Relaxed crystal structures

Ca2AuO2Cl (R-3m), relaxed in r2SCAN+rVV10:
{"group": "R-3m", "cell": {"a": 3.739, "c": 27.637}, "sites": [["Ca", "6c", 0, 0, 0.2401], ["Au", "3a", 0, 0, 0], ["O", "6c", 0, 0, 0.0727], ["Cl", "3b", 0, 0, 0.5]]}

Sr2AgO2Br (R-3m), relaxed in r2SCAN+rVV10:
{"group": "R-3m", "cell": {"a": 3.993, "c": 29.722}, "sites": [["Sr", "6c", 0, 0, 0.2432], ["Ag", "3a", 0, 0, 0], ["O", "6c", 0, 0, 0.0682], ["Br", "3b", 0, 0, 0.5]]}

Ba2AgO2Cl (P-6m2), relaxed in r2SCAN+rVV10:
{"group": "P-6m2", "cell": {"a": 4.209, "c": 10.021}, "sites": [["Ba", "2h", "1/3", "2/3", 0.2741], ["Ag", "1a", 0, 0, 0], ["O", "2g", 0, 0, 0.2017], ["Cl", "1f", "2/3", "1/3", 0.5]]}

Ba2CuO2Cl (P-3m1), relaxed in r2SCAN+rVV10:
{"group": "P-3m1", "cell": {"a": 4.128, "c": 9.997}, "sites": [["Ba", "2d", "1/3", "2/3", 0.2634], ["Cu", "1a", 0, 0, 0], ["O", "2c", 0, 0, 0.1786], ["Cl", "1b", 0, 0, 0.5]]}

Ba2CuO2Cl (R3m), relaxed in r2SCAN+rVV10:
{"group": "R3m", "cell": {"a": 4.184, "c": 29.358}, "sites": [["Ba", "3a", 0, 0, 0.422], ["Ba", "3a", 0, 0, 0.5803], ["Cu", "3a", 0, 0, 0.0004], ["O", "3a", 0, 0, 0.0612], ["O", "3a", 0, 0, 0.9396], ["Cl", "3a", 0, 0, 0.1699]]}

Ba2AgO2Cl (R-3m), relaxed in r2SCAN+rVV10:
{"group": "R-3m", "cell": {"a": 4.181, "c": 91.275}, "sites": [["Ba", "6c", 0, 0, 0.6926], ["Ba", "6c", 0, 0, 0.4205], ["Ba", "6c", 0, 0, 0.1364], ["Ag", "6c", 0, 0, 0.0569], ["Ag", "3b", 0, 0, 0.5], ["O", "6c", 0, 0, 0.0348], ["O", "6c", 0, 0, 0.0791], ["O", "6c", 0, 0, 0.4779], ["Cl", "3a", 0, 0, 0], ["Cl", "6c", 0, 0, 0.7785]]}
